Relaxed structures from a DFT study of these cases:
- tetrakis(ethylmethylamido)hafnium adsorbed on a full inhibitor layer of (dimethylamino)trimethylsilane (bound by SiMe3(NMe2) → SiC5H14N* + ½ H2; 2.0 per nm²) on bare W(110)
- the reaction Hf(NEtMe)4 → C12H31HfN4* + H* (by C-H scission; Hf(NEtMe)4 = tetrakis(ethylmethylamido)hafnium) at a full inhibitor layer of (dimethylamino)trimethylsilane (bound by SiMe3(NMe2) → SiC5H14N* + ½ H2; 2.0 per nm²) on bare W(110)
- the reaction Hf(NEtMe)4 → Hf(NEtMe)3* + NEtMe* (Hf(NEtMe)4 = tetrakis(ethylmethylamido)hafnium) at a full inhibitor layer of (dimethylamino)trimethylsilane (bound by SiMe3(NMe2) → SiC5H14N* + ½ H2; 2.0 per nm²) on bare W(110)
- the reaction [C5H14NSi]* + Hf(NEtMe)4 → NEtMe* + [C5H14NSi]Hf(NEtMe)3* (Hf(NEtMe)4 = tetrakis(ethylmethylamido)hafnium) at a full inhibitor layer of (dimethylamino)trimethylsilane (bound by SiMe3(NMe2) → SiC5H14N* + ½ H2; 2.0 per nm²) on bare W(110)
- tetrakis(ethylmethylamido)hafnium adsorbed on a full inhibitor layer of (dimethylamino)trimethylsilane (bound by SiMe3(NMe2) → SiC5H14N* + ½ H2; 2.0 per nm²), less one molecule per cell, on bare W(110)
- the reaction Hf(NEtMe)4 → C12H31HfN4* + H* (by C-H scission; Hf(NEtMe)4 = tetrakis(ethylmethylamido)hafnium) at a full inhibitor layer of (dimethylamino)trimethylsilane (bound by SiMe3(NMe2) → SiC5H14N* + ½ H2; 2.0 per nm²), less one molecule per cell, on bare W(110)

They can include metastable forms and reference structures, such as a clean host or a free molecule. Learned potentials proposed many of the starting structures, and made any amorphous part.

A slab (C27H74HfN7Si3W84), relaxed in r2SCAN+rVV10 with the first 42 atoms held:
196
Lattice="12.9382 0 0 -5.9863 11.47 0 0 0 30" pbc="T T F"
W 3.862 0.273 6
W 11.586 0.819 6
W 6.373 1.365 6
W 1.159 1.912 6
W 8.883 2.458 6
W 3.669 3.004 6
W -1.545 3.55 6
W 6.179 4.096 6
W 0.965 4.643 6
W 8.69 5.189 6
W 3.476 5.735 6
W -1.738 6.281 6
W 5.986 6.827 6
W 0.772 7.374 6
W 8.497 7.92 6
W 3.283 8.466 6
W -1.931 9.012 6
W 5.793 9.558 6
W 0.579 10.104 6
W -4.635 10.651 6
W 3.09 11.197 6
W 0 0 8.235
W 7.724 0.546 8.235
W 2.51 1.092 8.235
W 10.235 1.639 8.235
W 5.021 2.185 8.235
W -0.193 2.731 8.235
W 7.531 3.277 8.235
W 2.317 3.823 8.235
W 10.042 4.37 8.235
W 4.828 4.916 8.235
W -0.386 5.462 8.235
W 7.338 6.008 8.235
W 2.124 6.554 8.235
W -3.09 7.101 8.235
W 4.635 7.647 8.235
W -0.579 8.193 8.235
W 7.145 8.739 8.235
W 1.931 9.285 8.235
W -3.283 9.832 8.235
W 4.441 10.378 8.235
W -0.772 10.924 8.235
W 5.806 9.548 10.442
W 3.867 0.268 10.475
W 11.585 0.824 10.468
W 6.368 1.377 10.466
W 1.168 1.917 10.478
W 8.882 2.459 10.487
W 3.668 2.985 10.473
W -1.541 3.55 10.465
W 6.183 4.113 10.473
W 0.956 4.639 10.473
W 8.685 5.182 10.488
W 3.473 5.725 10.461
W -1.744 6.266 10.484
W 5.982 6.831 10.468
W 0.775 7.387 10.479
W 8.49 7.907 10.476
W 3.282 8.472 10.476
W -1.932 9.015 10.467
W 0.583 10.11 10.487
W -4.622 10.669 10.477
W 3.072 11.186 10.473
W 0.027 0.029 12.609
W 10.273 1.652 12.614
W 5.061 2.171 12.604
W 2.292 3.866 12.632
W 4.787 4.921 12.608
W -0.407 5.472 12.637
W 2.122 6.577 12.615
W -3.111 7.087 12.626
W 4.597 7.672 12.595
W -0.588 8.185 12.627
W 7.133 8.773 12.604
W -3.272 9.817 12.617
W 4.442 10.361 12.613
W -0.741 10.911 12.621
W 7.768 0.508 12.672
W -0.186 2.71 12.678
W 7.55 3.257 12.663
W 9.983 4.377 12.729
W 7.302 6.061 12.732
W 2.514 1.083 12.762
W 1.895 9.231 12.813
C 9.414 0.277 14.311
C 0.758 3.579 14.525
H 4.242 10.914 14.497
H 1.803 4.063 14.609
H 7.877 3.277 14.712
C 8.905 3.78 14.653
H 9.97 1.135 14.775
H 0.168 4.381 15.011
H 4.606 1.656 15.098
H 5.061 5.839 15.088
N 7.16 6.104 15.113
N 2.527 1.283 15.152
H 9.512 3.041 15.194
H -2.816 7.283 15.22
N 2.002 9.306 15.193
H 12.392 0.189 15.306
H 6.186 7.972 15.269
H 7.953 8.066 15.309
H 3.626 3.096 15.38
H 5.984 4.345 15.355
H 2.814 7.369 15.401
H 4.019 8.665 15.365
H -0.108 9.472 15.424
H -4.207 10.785 15.439
H 5.942 0.242 15.525
H 0.532 7.831 15.507
H -2.447 10.931 15.491
C 3.717 2.036 15.617
C 5.942 5.409 15.594
C 7.092 7.484 15.646
Si 1.022 2.151 15.708
Si 8.646 5.264 15.734
C 3.032 8.387 15.741
Si 2.344 11.034 15.669
H -1.938 5.903 15.836
C 0.719 8.868 15.798
C -3.385 11.412 15.785
C -2.874 6.459 15.943
C -0.338 0.928 16.087
C 6.772 0.432 16.202
H 6.944 1.513 16.199
H 11.678 1.494 16.254
H 3.869 1.904 16.696
H 5.813 5.539 16.676
H 7.059 7.481 16.746
H 3.033 8.409 16.837
H 2.574 0.025 16.882
H 0.492 5.775 16.904
H -2.899 6.894 16.948
H 0.766 8.933 16.894
H -0.103 0.4 17.017
H 4.392 10.576 17.074
H 6.498 0.126 17.217
C 3.401 11.007 17.227
C 1.416 2.872 17.408
H 2.133 3.695 17.372
H 7.586 3.835 17.53
C 8.248 4.704 17.488
H -1.725 9.487 17.513
H 9.527 0.57 17.561
H -0.537 7.03 17.586
H 0.491 3.261 17.84
C 0.067 6.154 17.836
H -3.923 8.633 17.809
H 9.183 4.443 17.989
H 2.912 10.467 18.044
H 1.799 2.116 18.101
H 7.792 5.505 18.079
H -0.606 5.382 18.225
H 11.061 3.349 18.413
H 1.842 7.238 18.37
C -1.648 9.518 18.612
C 1.157 6.506 18.831
C -3.803 8.474 18.893
H -0.586 9.45 18.872
H -1.993 10.512 18.935
H 1.772 5.613 19.041
H 8.691 7.495 19.108
N -2.39 8.432 19.227
H 7.299 9.547 19.319
C 10.975 2.947 19.426
H -4.194 10.547 19.44
H 11.56 2.025 19.475
H 9.928 2.686 19.596
C -4.593 9.55 19.637
N 0.617 7.046 20.064
H -0.401 4.16 20.271
H 8.729 4.588 20.286
Hf -1.394 7.107 20.436
C -1.461 3.953 20.461
N -2.175 5.217 20.492
H 2.294 8.267 20.481
H -4.559 9.379 20.715
C 9.403 5.104 20.982
C 1.675 7.485 20.95
H 8.974 6.102 21.151
H 2.353 6.658 21.215
H -1.505 3.479 21.458
H -2.069 9.833 21.548
H 9.361 4.572 21.946
H 1.261 7.894 21.873
N -1.486 7.953 22.294
C -1.821 9.352 22.495
H 0.059 5.723 22.723
H -0.983 9.903 22.95
H -1.603 5.269 23.116
H -2.684 9.469 23.168
C -0.754 5.87 23.441
C -1.128 7.337 23.559
H -0.282 7.89 24.003
H -1.958 7.444 24.276
H -0.416 5.489 24.406

A slab (C27H74HfN7Si3W84), relaxed in r2SCAN+rVV10 with the first 42 atoms held:
196
Lattice="12.9382 0 0 -5.9863 11.47 0 0 0 30" pbc="T T F"
W 3.862 0.273 6
W 11.586 0.819 6
W 6.373 1.365 6
W 1.159 1.912 6
W 8.883 2.458 6
W 3.669 3.004 6
W -1.545 3.55 6
W 6.179 4.096 6
W 0.965 4.643 6
W 8.69 5.189 6
W 3.476 5.735 6
W -1.738 6.281 6
W 5.986 6.827 6
W 0.772 7.374 6
W 8.497 7.92 6
W 3.283 8.466 6
W -1.931 9.012 6
W 5.793 9.558 6
W 0.579 10.104 6
W -4.635 10.651 6
W 3.09 11.197 6
W 0 0 8.235
W 7.724 0.546 8.235
W 2.51 1.092 8.235
W 10.235 1.639 8.235
W 5.021 2.185 8.235
W -0.193 2.731 8.235
W 7.531 3.277 8.235
W 2.317 3.823 8.235
W 10.042 4.37 8.235
W 4.828 4.916 8.235
W -0.386 5.462 8.235
W 7.338 6.008 8.235
W 2.124 6.554 8.235
W -3.09 7.101 8.235
W 4.635 7.647 8.235
W -0.579 8.193 8.235
W 7.145 8.739 8.235
W 1.931 9.285 8.235
W -3.283 9.832 8.235
W 4.441 10.378 8.235
W -0.772 10.924 8.235
W 5.806 9.548 10.442
W 3.868 0.268 10.476
W 11.585 0.824 10.467
W 6.367 1.377 10.464
W 1.167 1.918 10.477
W 8.882 2.459 10.485
W 3.669 2.985 10.47
W -1.542 3.552 10.466
W 6.183 4.114 10.472
W 0.956 4.64 10.473
W 8.684 5.183 10.489
W 3.473 5.725 10.46
W -1.745 6.265 10.482
W 5.982 6.831 10.468
W 0.774 7.385 10.48
W 8.491 7.907 10.476
W 3.281 8.472 10.476
W -1.931 9.015 10.469
W 0.583 10.11 10.488
W -4.622 10.669 10.477
W 3.072 11.186 10.471
W 0.027 0.031 12.608
W 10.272 1.651 12.612
W 5.058 2.174 12.603
W 2.296 3.866 12.628
W 4.79 4.922 12.605
W -0.404 5.465 12.646
W 2.126 6.58 12.616
W -3.108 7.084 12.624
W 4.599 7.671 12.597
W -0.587 8.184 12.627
W 7.135 8.77 12.603
W -3.271 9.818 12.619
W 4.442 10.36 12.612
W -0.743 10.914 12.624
W 7.765 0.506 12.669
W -0.186 2.709 12.677
W 7.549 3.257 12.66
W 9.983 4.377 12.731
W 7.306 6.061 12.737
W 2.51 1.086 12.766
W 1.896 9.23 12.812
C 9.408 0.278 14.306
C 0.751 3.615 14.509
H 4.23 10.911 14.496
C 8.896 3.761 14.645
H 1.809 4.072 14.595
H 7.867 3.256 14.7
H 9.966 1.134 14.769
H 0.183 4.43 15.002
N 2.505 1.303 15.15
H 4.587 1.66 15.106
H 5.066 5.88 15.095
N 7.169 6.098 15.124
H 9.5 3.017 15.182
N 2.008 9.31 15.194
H 12.366 0.219 15.308
H -2.766 7.207 15.298
H 6.236 7.988 15.276
H 8.005 8.04 15.334
H 3.616 3.108 15.377
H 5.955 4.365 15.352
H 2.842 7.382 15.402
H 4.033 8.689 15.368
H -0.104 9.449 15.417
H -4.247 10.813 15.445
H 5.91 0.206 15.546
H 0.558 7.818 15.52
H -2.487 10.944 15.498
C 3.698 2.049 15.619
C 5.935 5.427 15.599
Si 1 2.181 15.694
Si 8.634 5.224 15.749
C 7.128 7.478 15.66
C 3.048 8.402 15.743
Si 2.333 11.041 15.663
C 0.73 8.861 15.8
C -3.42 11.435 15.789
H -1.943 5.798 15.919
C -2.865 6.381 16.012
C -0.365 0.967 16.079
C 6.754 0.428 16.197
H 6.907 1.511 16.161
H 11.653 1.539 16.233
H 3.842 1.921 16.7
H 5.81 5.552 16.682
H 7.082 7.471 16.759
H 3.047 8.425 16.84
H 2.538 0.053 16.885
H 0.773 8.938 16.895
H -0.137 0.452 17.019
H 0.505 5.8 17.003
H -2.9 6.801 17.022
H 4.39 10.621 17.067
H 6.507 0.146 17.226
C 3.392 11.038 17.22
C 1.392 2.903 17.395
H 2.109 3.725 17.366
H 9.502 0.607 17.546
H 7.482 3.795 17.486
C 8.203 4.616 17.481
H -1.647 9.6 17.452
H -0.541 7.072 17.624
H -3.848 8.734 17.651
H 0.466 3.289 17.83
C 0.068 6.212 17.915
H 9.119 4.261 17.959
H 2.914 10.498 18.043
H 1.772 2.142 18.084
H 7.81 5.418 18.113
H -0.603 5.452 18.329
H 1.839 7.317 18.421
H 11.098 3.47 18.637
C -1.625 9.659 18.551
C -3.788 8.611 18.745
H -1.985 10.66 18.831
C 1.144 6.611 18.908
H -0.576 9.6 18.864
H 8.699 7.636 18.966
H 7.287 9.683 19.039
H 1.752 5.728 19.17
N -2.395 8.587 19.156
H -4.22 10.698 19.202
C -4.623 9.705 19.41
C 10.981 3.119 19.665
H 11.575 2.209 19.781
H 9.933 2.854 19.813
N 0.59 7.214 20.105
H 8.707 4.794 20.327
H -0.431 4.384 20.498
Hf -1.425 7.327 20.45
H 2.272 8.442 20.485
H -4.643 9.57 20.494
N -2.212 5.445 20.587
C -1.497 4.184 20.659
C 9.344 5.358 21.019
C 1.64 7.689 20.983
H 8.906 6.363 21.102
H 2.307 6.872 21.299
H -2.092 10.112 21.385
H -1.581 3.769 21.679
H 1.217 8.148 21.878
H 9.256 4.89 22.012
N -1.538 8.277 22.256
C -1.87 9.687 22.364
H -1.042 10.261 22.807
H -0.03 6.061 22.864
H -2.75 9.848 23.006
H -1.712 5.654 23.225
C -0.865 6.26 23.545
C -1.22 7.736 23.564
H -0.378 8.305 23.996
H -2.066 7.896 24.253
H -0.565 5.931 24.541

A slab (C27H74HfN7Si3W84), relaxed in r2SCAN+rVV10 with the first 42 atoms held:
196
Lattice="12.9382 0 0 -5.9863 11.47 0 0 0 30" pbc="T T F"
W 3.862 0.273 6
W 11.586 0.819 6
W 6.373 1.365 6
W 1.159 1.912 6
W 8.883 2.458 6
W 3.669 3.004 6
W -1.545 3.55 6
W 6.179 4.096 6
W 0.965 4.643 6
W 8.69 5.189 6
W 3.476 5.735 6
W -1.738 6.281 6
W 5.986 6.827 6
W 0.772 7.374 6
W 8.497 7.92 6
W 3.283 8.466 6
W -1.931 9.012 6
W 5.793 9.558 6
W 0.579 10.104 6
W -4.635 10.651 6
W 3.09 11.197 6
W 0 0 8.235
W 7.724 0.546 8.235
W 2.51 1.092 8.235
W 10.235 1.639 8.235
W 5.021 2.185 8.235
W -0.193 2.731 8.235
W 7.531 3.277 8.235
W 2.317 3.823 8.235
W 10.042 4.37 8.235
W 4.828 4.916 8.235
W -0.386 5.462 8.235
W 7.338 6.008 8.235
W 2.124 6.554 8.235
W -3.09 7.101 8.235
W 4.635 7.647 8.235
W -0.579 8.193 8.235
W 7.145 8.739 8.235
W 1.931 9.285 8.235
W -3.283 9.832 8.235
W 4.441 10.378 8.235
W -0.772 10.924 8.235
W -1.549 3.551 10.445
W 3.874 0.269 10.463
W 11.596 0.826 10.474
W 6.376 1.379 10.467
W 1.163 1.914 10.479
W 8.88 2.461 10.485
W 3.663 2.991 10.476
W 6.177 4.114 10.479
W 0.969 4.648 10.503
W 8.679 5.183 10.485
W 3.465 5.719 10.477
W -1.747 6.265 10.479
W 5.971 6.827 10.464
W 0.761 7.377 10.463
W 8.487 7.903 10.471
W 3.269 8.452 10.48
W -1.937 9.014 10.459
W 5.799 9.558 10.454
W 0.59 10.117 10.478
W -4.622 10.663 10.468
W 3.089 11.202 10.475
W 0.038 0.015 12.646
W 10.305 1.667 12.597
W 5.089 2.177 12.619
W 4.786 4.908 12.604
W -0.445 5.469 12.601
W -3.112 7.088 12.617
W 4.59 7.663 12.59
W -0.607 8.175 12.635
W 7.134 8.755 12.594
W 1.9 9.256 12.643
W -3.265 9.79 12.607
W 4.394 10.353 12.638
W -0.705 10.913 12.593
W 7.79 0.527 12.726
W 2.581 1.046 12.694
W -0.177 2.713 12.708
W 7.55 3.265 12.662
W 2.283 3.816 12.672
W 9.982 4.383 12.733
W 7.301 6.062 12.731
W 2.121 6.534 12.864
H 1.018 7.995 13.731
C 9.447 0.428 14.37
H 10.264 1.234 14.534
H 6.462 10.903 14.54
C 8.857 3.809 14.641
H 4.087 10.939 14.551
C 0.828 3.088 14.671
H 7.81 3.343 14.686
H 1.841 3.571 14.785
N 2.712 0.922 15.032
H -3.68 10.302 15.004
H 4.715 1.575 15.099
H 5.055 6 15.079
N 7.164 6.152 15.116
C 2.229 6.291 15.084
H 9.432 3.038 15.16
H 0.184 3.776 15.229
H 6.284 8.071 15.193
H 5.895 4.457 15.347
H 2.757 5.361 15.312
H -2.668 7.121 15.292
H 8.059 8.065 15.311
H -1.973 10.743 15.277
C 12.809 0.045 15.418
H 2.925 7.079 15.411
H 1.932 9.004 15.414
Si 1.073 1.471 15.546
H 3.538 2.832 15.517
C -3.007 11.019 15.501
C 3.769 1.774 15.623
C 5.906 5.522 15.588
H 0.249 5.608 15.583
C 7.15 7.545 15.618
H 6.37 0.485 15.804
Si 8.603 5.253 15.776
H 0.463 7.318 15.799
H 11.879 0.412 15.86
C 0.973 6.359 15.95
H 4.434 9.165 15.918
H 6.956 2.1 16.141
C -2.897 6.395 16.081
H 7.206 10.734 16.084
Si 8.806 0.448 16.19
H -1.994 5.787 16.208
C 7.064 1.053 16.424
C 1.792 9.425 16.424
H 0.837 9.944 16.438
H -3.165 10.943 16.585
H 3.916 1.533 16.684
H 5.778 5.654 16.67
H 7.062 7.57 16.715
H 10.497 2.264 16.771
H -0.982 8.805 16.795
N 2.871 10.305 16.809
C 4.117 9.568 16.897
H -3.057 6.938 17.017
H 1.669 4.134 17.089
H 1.761 8.576 17.119
C 9.966 1.455 17.28
H 4.922 10.194 17.284
C 1.114 1.632 17.432
N 1.209 6.17 17.381
H 6.784 0.944 17.477
H 7.348 3.912 17.526
C 8.134 4.668 17.504
H 3.081 5.13 17.472
H -2.567 9.041 17.497
H 3.989 8.717 17.575
C 2.009 4.992 17.677
C -1.493 9.135 17.704
H 10.714 0.821 17.76
H 0.211 2.146 17.776
H 1.966 2.187 17.823
H -1.283 10.21 17.844
H 1.116 0.643 17.901
H 9.021 4.237 17.973
H 9.371 1.905 18.079
H 7.819 5.505 18.136
H -0.548 4.441 18.184
H 1.909 4.711 18.733
N -1.09 8.356 18.849
H -1.962 5.248 18.864
H -1.808 3.488 18.976
C -1.254 4.428 19.018
Hf 0.564 7.181 19.042
H 0.896 10.516 18.962
H -3.867 8.272 19.053
H 4.171 7.756 19.539
H 3.241 9.992 19.664
H 3.111 6.367 19.808
H -3.21 6.867 19.903
C -3.312 7.953 19.938
N 2.119 8.234 19.857
C -1.936 8.611 20.011
C 1.194 10.525 20.013
C 3.288 7.408 20.099
H -2.055 9.699 20.143
C 2.379 9.607 20.236
H 7.442 0.08 20.283
C -0.556 4.565 20.36
H 0.135 3.713 20.501
N 0.15 5.822 20.523
H 0.336 10.221 20.615
H -3.911 8.214 20.814
H -1.424 8.247 20.909
H -1.309 4.468 21.16
H 3.563 7.399 21.165
H 2.679 9.646 21.297
C 0.624 5.968 21.886
H 1.162 6.909 22.01
H 1.302 5.149 22.174
H -0.211 5.957 22.603

A slab (C27H74HfN7Si3W84), relaxed in r2SCAN+rVV10 with the first 42 atoms held:
196
Lattice="12.9382 0 0 -5.9863 11.47 0 0 0 30" pbc="T T F"
W 3.862 0.273 6
W 11.586 0.819 6
W 6.373 1.365 6
W 1.159 1.912 6
W 8.883 2.458 6
W 3.669 3.004 6
W -1.545 3.55 6
W 6.179 4.096 6
W 0.965 4.643 6
W 8.69 5.189 6
W 3.476 5.735 6
W -1.738 6.281 6
W 5.986 6.827 6
W 0.772 7.374 6
W 8.497 7.92 6
W 3.283 8.466 6
W -1.931 9.012 6
W 5.793 9.558 6
W 0.579 10.104 6
W -4.635 10.651 6
W 3.09 11.197 6
W 0 0 8.235
W 7.724 0.546 8.235
W 2.51 1.092 8.235
W 10.235 1.639 8.235
W 5.021 2.185 8.235
W -0.193 2.731 8.235
W 7.531 3.277 8.235
W 2.317 3.823 8.235
W 10.042 4.37 8.235
W 4.828 4.916 8.235
W -0.386 5.462 8.235
W 7.338 6.008 8.235
W 2.124 6.554 8.235
W -3.09 7.101 8.235
W 4.635 7.647 8.235
W -0.579 8.193 8.235
W 7.145 8.739 8.235
W 1.931 9.285 8.235
W -3.283 9.832 8.235
W 4.441 10.378 8.235
W -0.772 10.924 8.235
W -1.548 3.544 10.446
W 3.875 0.273 10.469
W 11.596 0.823 10.474
W 6.375 1.375 10.473
W 1.169 1.916 10.475
W 8.881 2.456 10.484
W 3.669 2.99 10.474
W 6.179 4.114 10.476
W 0.961 4.638 10.477
W 8.677 5.184 10.475
W 3.468 5.721 10.473
W -1.75 6.265 10.469
W 5.971 6.831 10.475
W 0.774 7.379 10.479
W 8.487 7.907 10.473
W 3.277 8.466 10.486
W -1.933 9.019 10.461
W 5.8 9.551 10.453
W 0.587 10.121 10.484
W -4.62 10.669 10.476
W 3.078 11.195 10.487
W 0.042 0.028 12.623
W 10.311 1.667 12.609
W 5.091 2.169 12.616
W 7.554 3.264 12.646
W 2.291 3.864 12.646
W 4.783 4.915 12.606
W -0.447 5.473 12.589
W -3.132 7.086 12.615
W 4.595 7.682 12.618
W -0.602 8.216 12.624
W 7.127 8.772 12.604
W -3.264 9.815 12.607
W 4.441 10.372 12.641
W -0.7 10.901 12.616
W 7.811 0.505 12.739
W 2.572 1.062 12.72
W -0.161 2.726 12.7
W 9.998 4.39 12.702
W 7.291 6.06 12.726
W 2.111 6.587 12.728
W 1.932 9.248 12.724
H 0.233 6.796 13.693
C 9.455 0.416 14.401
H 10.286 1.217 14.536
C 0.851 3.317 14.612
C 8.919 3.828 14.603
H 4.094 10.928 14.566
H 7.857 3.413 14.673
H 1.89 3.793 14.688
C 2.486 7.756 14.672
H 2.264 8.853 14.834
H 6.882 11.082 14.887
H -2.731 7.335 15.014
H 3.537 7.688 15.007
N 2.718 1.103 15.081
H 4.765 1.605 15.082
H 9.472 3.054 15.134
H 5.121 5.77 15.136
N 7.202 6.119 15.095
H 0.262 4.066 15.164
H -3.777 10.51 15.214
H 6.104 4.309 15.34
H 1.44 5.955 15.32
H 6.133 7.927 15.319
H 7.897 8.119 15.256
H -2.045 10.874 15.335
H 3.683 2.983 15.365
Si 1.132 1.782 15.635
C 3.839 1.928 15.582
C 6.034 5.365 15.602
H 0.589 7.451 15.636
C 7.086 7.492 15.639
C -3.045 11.213 15.622
C -0.062 0.35 15.714
Si 8.73 5.33 15.672
C 1.579 6.985 15.685
H 11.859 0.717 15.824
H 6.877 1.98 15.78
C -2.836 6.587 15.817
H -1.874 6.067 15.869
H 4.641 9.693 15.935
H 6.403 0.325 16.112
Si 8.844 0.544 16.207
C 7.086 1.121 16.419
H 3.044 5.109 16.609
H -5.814 11.227 16.607
H 3.977 1.783 16.663
H 10.528 2.444 16.687
H 5.945 5.468 16.69
H -2.971 7.147 16.748
H 7.118 7.486 16.739
H -3.114 11.211 16.721
H -1.507 9.013 16.796
H 0.242 9.216 16.892
C 4.211 9.714 16.94
N 2.956 10.445 16.968
H 4.088 6.463 17.086
N 2.003 6.897 17.07
C 9.994 1.662 17.23
H 4.029 8.678 17.243
C 3.115 5.989 17.268
C 1.307 2.301 17.435
H 6.875 1.397 17.456
H 7.726 3.974 17.546
C 8.43 4.804 17.456
C -0.685 9.277 17.476
H 1.914 3.199 17.57
H 4.967 10.138 17.625
H 10.748 1.042 17.725
H 0.306 2.534 17.814
H -0.809 10.336 17.754
H 9.382 4.475 17.878
H 9.417 2.151 18.018
H 1.711 1.508 18.072
H 8.072 5.631 18.077
H 3.142 5.613 18.303
H -3.333 9.003 18.291
C 2.444 10.462 18.333
H 1.441 10.885 18.377
H -1.561 5.661 18.485
H -1.111 3.98 18.747
N -0.618 8.432 18.657
H 2.397 9.442 18.727
Hf 0.978 7.175 18.82
H -3.199 7.375 18.977
H 3.092 11.028 19.025
C -1.139 4.974 19.228
C -3.072 8.439 19.19
H 4.128 7.405 19.355
N 0.208 5.419 19.55
C -1.642 8.732 19.639
H -1.575 9.795 19.931
H 0.912 3.473 19.997
H -3.781 8.716 19.974
H 9.851 4.627 20.121
N 2.279 7.675 20.311
C 3.725 7.697 20.327
C 0.914 4.491 20.413
C -2.079 4.907 20.431
H 1.954 4.802 20.533
H -1.439 8.148 20.543
H 4.106 8.707 20.544
H -2.13 5.876 20.933
H 4.154 7.018 21.076
H -1.743 4.167 21.16
H 0.611 8.37 21.349
H 0.481 4.433 21.421
C 1.692 8.265 21.505
H 2.077 9.29 21.642
H 1.518 6.454 22.674
C 1.92 7.462 22.783
H 2.981 7.384 23.024
H 1.425 7.943 23.629

A slab (C15H42N3Si3W84), relaxed in r2SCAN+rVV10 with the first 42 atoms held:
147
Lattice="12.9382 0 0 -5.9863 11.47 0 0 0 25" pbc="T T F"
W 3.862 0.273 6
W 11.586 0.819 6
W 6.373 1.365 6
W 1.159 1.912 6
W 8.883 2.458 6
W 3.669 3.004 6
W -1.545 3.55 6
W 6.179 4.096 6
W 0.965 4.643 6
W 8.69 5.189 6
W 3.476 5.735 6
W -1.738 6.281 6
W 5.986 6.827 6
W 0.772 7.374 6
W 8.497 7.92 6
W 3.283 8.466 6
W -1.931 9.012 6
W 5.793 9.558 6
W 0.579 10.104 6
W -4.635 10.651 6
W 3.09 11.197 6
W 0 0 8.235
W 7.724 0.546 8.235
W 2.51 1.092 8.235
W 10.235 1.639 8.235
W 5.021 2.185 8.235
W -0.193 2.731 8.235
W 7.531 3.277 8.235
W 2.317 3.823 8.235
W 10.042 4.37 8.235
W 4.828 4.916 8.235
W -0.386 5.462 8.235
W 7.338 6.008 8.235
W 2.124 6.554 8.235
W -3.09 7.101 8.235
W 4.635 7.647 8.235
W -0.579 8.193 8.235
W 7.145 8.739 8.235
W 1.931 9.285 8.235
W -3.283 9.832 8.235
W 4.441 10.378 8.235
W -0.772 10.924 8.235
W 5.806 9.547 10.444
W 3.865 0.269 10.477
W 11.583 0.822 10.466
W 6.367 1.377 10.466
W 1.168 1.917 10.477
W 8.882 2.459 10.487
W 3.671 2.984 10.466
W -1.54 3.554 10.467
W 6.185 4.115 10.473
W 0.956 4.642 10.469
W 8.686 5.183 10.49
W 3.475 5.727 10.459
W -1.745 6.268 10.481
W 5.985 6.83 10.469
W 0.773 7.385 10.482
W 8.49 7.907 10.477
W 3.282 8.471 10.476
W -1.932 9.016 10.468
W 0.581 10.11 10.49
W -4.623 10.669 10.477
W 3.07 11.184 10.473
W 0.024 0.03 12.607
W 10.265 1.647 12.613
W 5.056 2.175 12.6
W 2.302 3.868 12.611
W 4.793 4.924 12.604
W 2.133 6.586 12.614
W -3.103 7.084 12.621
W 4.602 7.67 12.603
W -0.589 8.182 12.627
W 7.135 8.771 12.606
W -3.274 9.824 12.618
W 4.439 10.356 12.616
W -0.75 10.918 12.627
W 7.76 0.504 12.671
W -0.196 2.706 12.661
W 7.551 3.258 12.663
W 9.986 4.378 12.733
W -0.398 5.458 12.656
W 7.31 6.059 12.743
W 2.501 1.095 12.775
W 1.888 9.23 12.818
C 9.401 0.262 14.308
C 0.719 3.706 14.442
H 1.791 4.137 14.547
H 4.227 10.896 14.498
C 8.926 3.769 14.647
H 7.882 3.295 14.704
H 9.954 1.118 14.776
H 0.167 4.542 14.929
H 5.098 5.87 15.149
N 7.2 6.095 15.147
N 2.456 1.383 15.167
H 4.546 1.687 15.168
H 9.51 3.01 15.185
H -2.687 7.182 15.244
N 1.947 9.298 15.209
H 12.303 0.339 15.344
H 6.245 7.972 15.308
H 8.013 8.048 15.321
H 3.607 3.166 15.363
H 5.994 4.358 15.383
H 2.71 7.344 15.422
H 3.946 8.606 15.408
H -0.163 9.505 15.405
H 0.442 7.852 15.517
H -4.335 10.912 15.479
H 5.93 0.285 15.552
C 3.656 2.114 15.645
C 5.975 5.419 15.638
H -2.574 11.011 15.552
Si 0.951 2.294 15.665
C 7.152 7.479 15.674
Si 2.325 11.024 15.667
C 2.485 0.052 15.827
Si 8.679 5.235 15.757
C 2.948 8.354 15.769
C 0.645 8.889 15.799
C -2.865 6.447 16.038
C -0.424 1.107 16.094
H -1.931 5.885 16.141
C 6.78 0.466 16.206
H 6.982 1.541 16.174
H 11.6 1.694 16.225
H 3.765 2.022 16.733
H 5.868 5.535 16.724
H 7.134 7.482 16.774
H 2.445 0.157 16.921
H 2.932 8.372 16.866
H 0.673 8.964 16.896
H -3.041 6.993 16.971
H 4.387 10.548 17.037
H -0.202 0.622 17.05
H 6.52 0.191 17.233
H 2.049 3.931 17.243
C 3.4 10.982 17.21
C 1.319 3.122 17.32
H 7.552 3.791 17.491
C 8.3 4.587 17.489
H 9.535 0.542 17.551
H 0.387 3.557 17.693
H 9.222 4.17 17.907
H 2.923 10.437 18.03
H 1.669 2.417 18.079
H 7.966 5.37 18.176
